Relaxed structures from a DFT study of Cu on Ni's site in NiSi (Pnma)

They can include metastable forms and reference structures, such as a clean host or a free molecule. Learned potentials proposed many of the starting structures, and made any amorphous part.

A periodic cell (CuNi47Si48), relaxed in PBEsol:
96
Lattice="0 0 -11.022 0 -10.0772 -5.511 -10.1986 0 -5.511" pbc="T T T"
Ni -10.146 -9.24 -21.016
Si -9.287 -9.239 -18.81
Si -9.289 -5.884 -18.816
Ni -7.694 -7.558 -18.259
Ni -5.146 -7.555 -17.569
Si -6.735 -9.236 -17.015
Si -6.733 -5.881 -17.012
Si -8.558 -7.561 -16.06
Si -3.465 -7.56 -16.056
Si -8.556 -4.203 -16.057
Si -8.556 -0.84 -16.057
Ni -10.147 -9.238 -15.505
Ni -5.049 -9.24 -15.505
Ni -10.146 -5.88 -15.505
Ni -5.048 -5.864 -15.5
Ni -10.148 -2.521 -15.505
Ni -7.597 -9.235 -14.814
Ni -2.499 -9.238 -14.814
Ni -7.604 -5.887 -14.811
Ni -2.493 -5.896 -14.807
Ni -7.586 -2.522 -14.82
Si -6.007 -7.557 -14.264
Si -0.906 -7.564 -14.26
Si -6.028 -4.228 -14.226
Si -6.028 -0.815 -14.226
Si -9.289 -9.236 -13.305
Si -4.187 -9.24 -13.304
Si -9.288 -5.881 -13.299
Si -4.181 -5.884 -13.296
Si -9.286 -2.522 -13.306
Si -4.161 -2.521 -13.253
Ni -2.591 -4.208 -12.75
Ni -2.591 -0.835 -12.751
Ni -7.694 -7.562 -12.748
Ni -2.595 -7.562 -12.748
Ni -7.708 -4.2 -12.739
Ni -7.708 -0.843 -12.739
Ni -5.146 -7.565 -12.058
Ni -0.045 -7.558 -12.057
Ni -0.046 -4.201 -12.059
Ni -5.148 -0.839 -12.05
Ni -5.148 -4.204 -12.05
Si -6.733 -9.239 -11.502
Si -1.627 -9.231 -11.509
Si -6.735 -5.884 -11.504
Si -1.634 -5.883 -11.504
Si -6.742 -2.521 -11.496
Si -1.635 -2.521 -11.508
Si -8.558 -7.559 -10.548
Si -3.465 -7.56 -10.545
Si -8.562 -4.201 -10.537
Si -3.456 -4.203 -10.545
Si -8.562 -0.842 -10.537
Si -3.456 -0.84 -10.545
Ni -5.049 -9.256 -9.989
Ni -10.146 -5.882 -9.994
Ni -5.049 -5.88 -9.994
Ni -10.151 -2.521 -9.993
Ni -5.048 -2.521 -9.993
Ni -7.604 -9.233 -9.301
Ni -2.493 -9.224 -9.296
Ni -7.597 -5.885 -9.302
Ni -2.499 -5.882 -9.302
Ni -7.599 -2.522 -9.296
Ni -2.496 -2.521 -9.305
Si -6.007 -7.563 -8.753
Si -6.008 -4.203 -8.751
Si -0.907 -4.201 -8.753
Si -6.008 -0.84 -8.751
Si -0.907 -0.841 -8.753
Si -0.906 -7.556 -8.748
Si -4.182 -9.236 -7.785
Si -4.187 -5.88 -7.793
Si -9.286 -2.522 -7.79
Si -4.18 -2.522 -7.798
Ni -2.595 -7.558 -7.237
Ni -7.7 -4.219 -7.246
Ni -2.593 -4.205 -7.244
Ni -7.7 -0.824 -7.247
Ni -2.593 -0.838 -7.244
Ni -0.045 -7.562 -6.546
Ni -5.142 -4.193 -6.545
Ni -0.046 -4.199 -6.545
Ni -5.142 -0.85 -6.546
Ni -0.046 -0.844 -6.546
Si -1.634 -9.238 -5.993
Si -1.627 -5.889 -5.998
Si -6.779 -2.522 -6.039
Si -1.639 -2.521 -5.997
Si -3.419 -4.242 -5.053
Si -3.419 -0.801 -5.053
Cu -5.037 -2.521 -4.514
Ni -2.517 -2.521 -3.802
Si -0.911 -4.2 -3.242
Si -0.911 -0.842 -3.242
Ni -0.046 -0.842 -1.037
